Relaxed structures: I41/amd Sn(110) on Fm-3m LaSb(100)

8 cells of Sn(110) on 5 of LaSb(100), with [001] along [001]; the film is strained by +2.6% and −1.0% in the plane and −0.3% along its normal. The learned potential PET-MAD placed the film on the substrate, for up to three pairs of terminations. DFT then relaxed up to 6 Å on each side of the interface, with the rest of the substrate held and the rest of the film rigid, and the same atoms of each slab alone.

The interface (La20Sb20Sn48), relaxed in r2SCAN+rVV10:
88
Lattice="4.6235 4.6235 0 -13.8706 9.2471 0 0 0 35.84" pbc="T T F"
Sb -0.004 0.014 6.591
Sb -4.627 4.638 6.591
Sb -0.004 4.638 6.591
Sb -9.251 9.261 6.591
Sb -4.627 9.261 6.591
La -2.312 2.329 6.752
La 2.312 2.329 6.752
La -6.935 6.953 6.752
La -2.312 6.953 6.752
La -6.935 11.577 6.752
La 0.005 0.013 9.88
Sb -2.316 2.323 9.91
Sb 2.307 2.323 9.91
La -4.619 4.637 9.88
La 0.005 4.637 9.88
Sb -6.94 6.946 9.91
Sb -2.316 6.946 9.91
La -9.242 9.26 9.88
La -4.619 9.26 9.88
Sb -6.94 11.57 9.91
Sb -4.63 4.605 13.094
La -6.942 6.945 13.133
La -2.306 6.917 13.123
Sb -4.614 9.25 13.111
La -2.297 2.283 13.151
Sb 0.009 4.607 13.162
Sb -9.23 9.258 13.172
La -11.551 11.543 13.19
La -6.927 11.578 13.154
Sb -9.248 13.861 13.183
La -4.572 4.62 16.267
La -4.652 9.205 16.307
Sb -2.369 2.292 16.383
La -0.05 4.583 16.407
Sb -6.884 6.84 16.388
Sb -2.302 6.962 16.378
Sb -6.832 11.594 16.361
La -9.111 9.275 16.463
Sb -11.563 11.506 16.473
La -9.267 13.83 16.461
Sn -0.928 2.028 19.047
Sn -11.211 9.484 18.978
Sn -2.773 5.883 19.098
Sn -8.788 6.172 19.098
Sn -6.579 8.386 19.051
Sn -8.431 11.651 19.051
Sn 1.521 4.085 19.226
Sn -4.925 3.716 19.359
Sn -0.41 5.68 20.964
Sn -4.54 7.348 20.977
Sn -8.827 8.957 21.034
Sn 3.798 4.032 21.073
Sn -6.959 4.967 21.085
Sn -6.313 11.32 21.095
Sn 1.392 1.567 21.237
Sn -2.605 3.209 21.191
Sn -3.852 5.249 23.133
Sn -7.832 6.987 23.148
Sn -1.581 7.449 23.129
Sn -9.718 11.018 23.115
Sn 0.202 3.52 23.177
Sn 2.39 5.62 23.17
Sn -11.969 8.528 23.193
Sn -5.668 9.149 23.151
Sn -0.065 0.388 25.224
Sn 2.247 2.7 25.224
Sn -1.798 4.434 25.224
Sn -5.844 6.168 25.224
Sn 0.513 6.746 25.224
Sn -9.89 7.902 25.224
Sn -3.532 8.479 25.224
Sn -7.578 10.213 25.224
Sn -0.945 2.399 27.337
Sn -4.99 4.133 27.337
Sn 1.367 4.711 27.337
Sn -2.679 6.445 27.337
Sn -6.724 8.178 27.337
Sn -10.77 9.912 27.337
Sn -4.412 10.49 27.337
Sn -8.458 12.224 27.337
Sn 1.086 1.545 29.332
Sn -2.959 3.279 29.332
Sn 3.398 3.857 29.332
Sn -7.005 5.013 29.332
Sn -0.647 5.591 29.332
Sn -4.693 7.325 29.332
Sn -8.739 9.059 29.332
Sn -6.427 11.37 29.332

The strained slab of I41/amd Sn(110) alone (Sn48), relaxed in r2SCAN+rVV10:
48
Lattice="4.6235 4.6235 0 -13.8706 9.2471 0 0 0 24" pbc="T T F"
Sn -1.061 1.725 6.843
Sn -5.107 3.459 6.841
Sn 1.251 4.038 6.841
Sn -2.796 5.769 6.842
Sn -6.841 7.504 6.842
Sn -10.886 9.238 6.843
Sn -4.529 9.816 6.842
Sn -8.574 11.551 6.842
Sn 1.314 1.56 8.747
Sn -2.734 3.291 8.747
Sn 3.626 3.871 8.747
Sn -6.778 5.026 8.746
Sn -0.421 5.604 8.746
Sn -4.466 7.339 8.746
Sn -8.51 9.073 8.747
Sn -6.199 11.384 8.747
Sn 0.074 3.294 10.934
Sn -3.972 5.026 10.935
Sn 2.386 5.604 10.935
Sn -8.019 6.758 10.935
Sn -1.661 7.338 10.934
Sn -12.064 8.493 10.935
Sn -5.708 9.069 10.935
Sn -9.753 10.804 10.935
Sn -0.005 0.564 12.989
Sn 2.307 2.875 12.989
Sn -1.739 4.609 12.989
Sn -5.784 6.343 12.989
Sn 0.573 6.921 12.989
Sn -9.83 8.077 12.989
Sn -3.473 8.655 12.989
Sn -7.518 10.389 12.989
Sn -0.885 2.574 15.102
Sn -4.931 4.308 15.102
Sn 1.427 4.886 15.102
Sn -8.976 6.042 15.102
Sn -2.619 6.62 15.102
Sn -6.665 8.354 15.102
Sn -10.71 10.088 15.102
Sn -8.398 12.399 15.102
Sn 1.146 1.72 17.098
Sn -2.9 3.454 17.098
Sn 3.458 4.032 17.098
Sn -6.945 5.188 17.098
Sn -0.588 5.766 17.098
Sn -4.633 7.5 17.098
Sn -8.679 9.234 17.098
Sn -6.367 11.546 17.098
